Relaxed structures from a DFT study of the aqueous equilibrium [Fe(H2O)6]²⁺ + C2H6O7P2²⁻ ⇌ [Fe(C2H6O7P2)(H2O)4] + 2 H2O; ligand, in any protonation state: 1-hydroxyethane-1,1-diphosphonate

They can include metastable forms and fragments. Learned potentials proposed many of the starting structures.

A dissolved species (2 C, 1 Fe, 14 H, 11 O and 2 P atoms, quintet), relaxed in B3LYP-D4 in a continuum of water:
30
pbc="F F F"
Fe -1.572 0.64 -0.352
O -0.035 -0.633 -1.221
P 0.636 -1.651 -0.325
O 1.515 -2.655 -1.218
O -0.248 -2.507 0.541
C 1.807 -0.765 0.82
C 3.244 -0.735 0.303
O 1.791 -1.435 2.09
P 1.184 0.963 1.095
O -0.33 0.9 1.277
O 1.856 1.385 2.492
O 1.678 1.926 0.058
H 3.294 -0.277 -0.694
H 3.882 -0.153 0.985
H 3.637 -1.76 0.243
O -2.721 0.277 -2.142
O -2.514 -1.062 0.658
O -0.612 2.418 -1.299
O -3.138 1.922 0.404
H -0.522 2.325 -2.26
H -3.982 1.52 0.664
H -1.807 -1.757 0.672
H -3.11 1.056 -2.571
H 0.945 -1.912 2.166
H 1.678 0.758 3.215
H -2.245 -0.198 -2.843
H -3.276 -1.455 0.206
H 2.021 -2.231 -1.933
H -3.367 2.722 -0.095
H 0.312 2.374 -0.939

A dissolved species (2 C, 1 Fe, 16 H, 12 O and 2 P atoms, quintet), relaxed in B3LYP-D4 in a continuum of water:
33
pbc="F F F"
Fe -1.512 1.238 -0.466
O 3.006 -3.658 1.249
P 2.973 -2.339 0.55
O 4.121 -1.372 0.746
O 2.773 -2.644 -1.03
C 1.429 -1.379 0.943
C 1.274 -1.168 2.446
O 0.261 -2.094 0.492
P 1.521 0.228 0.025
O 0.342 1.113 0.38
O 1.66 -0.107 -1.444
O 2.828 0.936 0.601
H 0.364 -0.588 2.655
H 1.197 -2.141 2.954
H 2.136 -0.625 2.858
O -0.883 0.149 -2.271
O -3.501 1.163 -1.329
O -2.322 2.431 1.148
O -2.038 -0.606 0.624
O -1.056 3.075 -1.531
H -3.544 1.101 -2.297
H -2.382 3.393 1.035
H -0.977 3.006 -2.497
H 0.088 -0.02 -2.138
H -2.772 -1.093 0.218
H -3.167 2.159 1.541
H 0.373 -2.371 -0.433
H -4.102 1.886 -1.088
H -1.613 3.853 -1.371
H 3.547 0.241 0.684
H -1.288 -0.729 -2.35
H 2.533 -1.817 -1.511
H -1.265 -1.223 0.605

A dissolved species (2 C, 1 Fe, 12 H, 10 O and 2 P atoms, quintet), relaxed in B3LYP-D4 in a continuum of water:
27
pbc="F F F"
Fe 1.792 0.09 -0.458
O 0.132 1.39 -0.772
P -1.236 0.741 -0.913
O -2.329 1.876 -1.219
O -1.378 -0.318 -1.964
C -1.656 0.092 0.767
C -3.119 -0.331 0.87
O -1.437 1.151 1.715
P -0.534 -1.32 1.209
O 0.904 -0.808 1.068
O -0.799 -1.55 2.778
O -0.892 -2.576 0.499
H -3.333 -0.721 1.876
H -3.351 -1.112 0.135
H -3.772 0.534 0.685
O 1.252 -0.9 -2.256
O 3.628 -1.015 -0.43
O 2.954 1.836 -0.38
H -2.257 2.669 -0.66
H -0.545 1.515 1.585
H -0.517 -0.812 3.346
H 1.5 -1.833 -2.354
H 0.263 -0.85 -2.329
H 3.777 -1.691 -1.111
H 4.471 -0.544 -0.335
H 2.585 2.66 -0.736
H 3.896 1.829 -0.615

A dissolved species (2 C, 1 Fe, 12 H, 10 O and 2 P atoms, quintet), relaxed in B3LYP-D4 in a continuum of water:
27
pbc="F F F"
Fe 0.006 -1.779 -0.9
O -1.124 -0.765 0.557
P -1.384 0.713 0.341
O -2.384 1.121 1.523
O -1.909 1.128 -1.007
C 0.205 1.657 0.593
C 0.333 2.245 1.997
O 0.249 2.728 -0.361
P 1.646 0.542 0.232
O 1.32 -0.257 -1.035
O 2.841 1.557 -0.102
O 2.058 -0.272 1.419
H 1.301 2.757 2.106
H -0.471 2.975 2.168
H 0.265 1.459 2.76
O -1.152 -0.963 -2.543
O 1.112 -2.712 0.717
O -0.549 -3.68 -1.545
H -2.732 2.029 1.47
H -0.333 2.488 -1.106
H 2.629 2.196 -0.805
H -1.584 -0.155 -2.164
H -1.865 -1.516 -2.901
H 1.818 -3.321 0.452
H 1.564 -1.94 1.147
H -1.346 -3.802 -2.086
H -0.514 -4.43 -0.928

A dissolved species (2 C, 1 Fe, 14 H, 11 O and 2 P atoms, quintet), relaxed in B3LYP-D4 in a continuum of water:
30
pbc="F F F"
Fe 1.04 -1.262 -0.4
O -0.411 -1.356 1.043
P -0.575 -0.054 1.831
O -1.943 -0.059 2.636
O 0.56 0.272 2.755
C -0.76 1.244 0.517
C -0.607 2.651 1.087
O 0.346 0.951 -0.379
P -2.378 1.011 -0.408
O -2.997 2.487 -0.604
O -2.033 0.436 -1.756
O -3.356 0.293 0.482
H -1.414 2.872 1.8
H 0.357 2.74 1.608
H -0.644 3.397 0.279
O 2.545 -0.709 1.104
O -0.418 -1.661 -1.935
O 2.435 -0.607 -1.88
O 1.634 -3.32 -0.34
H -2.697 -0.006 1.971
H 0.075 1.152 -1.292
H -2.541 3.027 -1.272
H 2.026 -0.33 1.856
H 3.041 -1.456 1.475
H -1.056 -0.893 -1.959
H -0.108 -1.799 -2.843
H 2.475 -1.113 -2.708
H 3.356 -0.498 -1.589
H 2.482 -3.56 0.068
H 1.569 -3.849 -1.151

A dissolved species (2 C, 1 Fe, 14 H, 11 O and 2 P atoms, quintet), relaxed in B3LYP-D4 in a continuum of water:
30
pbc="F F F"
Fe 1.089 -1.355 -0.408
O -0.329 -1.435 1.074
P -0.516 -0.114 1.824
O -1.868 -0.116 2.649
O 0.63 0.263 2.716
C -0.754 1.138 0.47
C -0.632 2.564 1.003
O 0.347 0.831 -0.414
P -2.393 0.861 -0.394
O -2.763 2.278 -1.073
O -2.22 -0.083 -1.547
O -3.407 0.535 0.676
H 0.313 2.681 1.553
H -0.65 3.283 0.171
H -1.464 2.799 1.683
O 2.61 -0.774 1.111
O -0.371 -1.9 -1.882
O 2.492 -0.75 -1.897
O 1.756 -3.386 -0.254
H -2.645 0.055 2.024
H 0.295 1.353 -1.231
H -3.109 2.942 -0.453
H 3.243 -0.104 0.806
H 2.079 -0.328 1.818
H -1.097 -1.212 -1.828
H -0.084 -1.935 -2.807
H 2.996 0.06 -1.711
H 2.13 -0.632 -2.791
H 2.621 -3.563 0.148
H 1.701 -3.958 -1.036

A dissolved species (2 C, 1 Fe, 12 H, 10 O and 2 P atoms, quintet), relaxed in B3LYP-D4 in a continuum of water:
27
pbc="F F F"
Fe -1.324 -0.701 0.161
O 0.478 -1.667 0.754
P 1.725 -0.793 0.824
O 2.912 -1.454 -0.03
O 2.247 -0.453 2.18
C 1.255 0.731 -0.139
C 2.314 1.823 -0.091
O -0.008 1.181 0.419
P 0.806 0.209 -1.862
O -0.598 -0.367 -1.749
O 0.753 1.537 -2.758
O 1.897 -0.654 -2.412
H 3.246 1.474 -0.558
H 2.53 2.091 0.954
H 1.966 2.719 -0.624
O -2.358 -2.523 -0.271
O -1.831 -0.63 2.254
O -3.144 0.393 -0.239
H 2.715 -1.393 -1.002
H 0.128 1.54 1.313
H -0.024 2.101 -2.597
H -1.906 -3.354 -0.052
H -3.276 -2.634 0.024
H -1.067 -0.712 2.848
H -2.314 0.158 2.554
H -3.145 1.337 -0.014
H -3.978 0.041 0.11

A dissolved species with 12 outer waters (2 C, 1 Fe, 38 H, 23 O and 2 P atoms, quintet), relaxed in B3LYP-D4 in a continuum of water:
66
pbc="F F F"
Fe -1.415 0.453 0.041
O 0.206 -0.804 -0.743
P 1.103 -1.554 0.248
O 1.953 -2.633 -0.531
O 0.386 -2.238 1.382
C 2.306 -0.331 0.948
C 3.457 -0.064 -0.02
O 2.885 -0.887 2.133
P 1.41 1.267 1.339
O -0.076 0.944 1.541
O 2.03 1.784 2.689
O 1.655 2.302 0.27
H 3.084 0.242 -1.004
H 4.109 0.731 0.37
H 4.052 -0.98 -0.139
O -2.715 0.228 -1.633
O -2.205 -1.343 1.03
O -0.645 2.26 -1.105
O -2.977 1.658 0.968
H -0.441 2 -2.017
H -3.846 1.239 1.054
H -1.372 -1.805 1.284
H -3.383 0.931 -1.664
H 2.187 -1.222 2.718
H 1.875 1.22 3.539
H -2.262 0.238 -2.52
H -2.618 -1.946 0.36
H 2.259 -2.384 -1.478
H -3.115 2.5 0.464
H 0.236 2.429 -0.677
O -0.095 -1.556 4.025
H 0.07 -1.803 3.087
H -0.794 -0.871 3.975
O -1.599 0.824 3.776
H -2.506 0.974 3.471
H -1.035 0.958 2.975
O -3.149 -3.04 -0.894
H -2.477 -2.843 -1.593
H -3.995 -2.756 -1.271
O -1.082 -2.408 -2.613
H -0.585 -1.896 -1.932
H -1.335 -1.719 -3.259
O 1.186 0.302 -3.026
H 0.869 -0.011 -2.144
H 1.695 1.126 -2.84
O 2.657 -2.066 -2.947
H 2.08 -2.701 -3.439
H 2.239 -1.185 -3.097
O 0.808 -3.763 -4.075
H 0.898 -4.671 -3.749
H 0.083 -3.363 -3.532
O -2.801 3.885 -0.556
H -1.991 3.441 -0.9
H -3.395 3.958 -1.318
O 2.642 2.526 -2.271
H 2.284 3.371 -2.582
H 2.369 2.469 -1.324
O 1.646 0.448 4.84
H 1.012 1.019 5.337
H 1.105 -0.338 4.578
O -1.351 0.071 -3.932
H -0.401 0.293 -3.753
H -1.596 0.512 -4.759
O -0.388 1.976 5.933
H -0.933 1.674 5.166
H -0.26 2.927 5.795

A dissolved species with 12 outer waters (2 C, 1 Fe, 40 H, 24 O and 2 P atoms, quintet), relaxed in B3LYP-D4 in a continuum of water:
69
pbc="F F F"
Fe -1.751 1.2 -0.107
O 3.814 -2.814 1.111
P 3.468 -1.51 0.449
O 4.454 -0.368 0.549
O 3.177 -1.837 -1.104
C 1.85 -0.823 1.058
C 1.926 -0.499 2.552
O 0.764 -1.738 0.876
P 1.511 0.707 0.069
O 0.216 1.355 0.527
O 1.568 0.346 -1.397
O 2.679 1.717 0.476
H 0.968 -0.073 2.884
H 2.116 -1.419 3.122
H 2.724 0.222 2.768
O -1.02 0.474 -2.109
O -3.732 0.805 -0.861
O -2.539 1.77 1.795
O -1.825 -0.935 0.564
O -1.891 3.217 -0.823
H -4 1.325 -1.671
H -2.992 2.644 1.901
H -1.657 3.35 -1.762
H -0.036 0.394 -2.004
H -1.976 -1.469 -0.25
H -3.107 1.073 2.193
H 0.781 -2.209 0.002
H -4.432 0.947 -0.206
H -1.521 3.957 -0.285
H 3.54 1.228 0.514
H -1.341 -0.453 -2.214
H 2.705 -1.075 -1.525
H -0.913 -1.191 0.847
O 4.105 -5.078 -0.423
H 4.376 -4.802 -1.311
H 4.054 -4.238 0.097
O -4.325 2.225 -3.059
H -4.731 1.69 -3.758
H -3.417 2.434 -3.384
O 0.637 -3.268 -1.363
H 1.476 -2.978 -1.757
H 0.842 -4.154 -0.954
O -1.768 -2.148 -1.907
H -2.381 -2.701 -2.413
H -0.927 -2.661 -1.817
O -3.528 4.298 2.036
H -4.222 4.491 1.387
H -2.713 4.715 1.669
O -1.079 5.039 1.017
H -0.667 5.906 0.894
H -0.459 4.502 1.58
O 0.433 3.317 2.443
H -0.083 3.042 3.216
H 0.365 2.562 1.812
O 1.376 -5.548 -0.101
H 2.335 -5.506 -0.323
H 1.351 -5.153 0.802
O -1.67 2.676 -3.531
H -1.351 1.804 -3.191
H -1.171 2.862 -4.34
O 1.605 -4.092 2.277
H 1.026 -3.353 2.007
H 2.48 -3.755 1.982
O -3.799 -0.585 2.439
H -3.593 -1.002 3.288
H -3.105 -0.904 1.815
O 5.374 0.756 -1.81
H 5.069 0.324 -0.978
H 4.553 0.967 -2.279
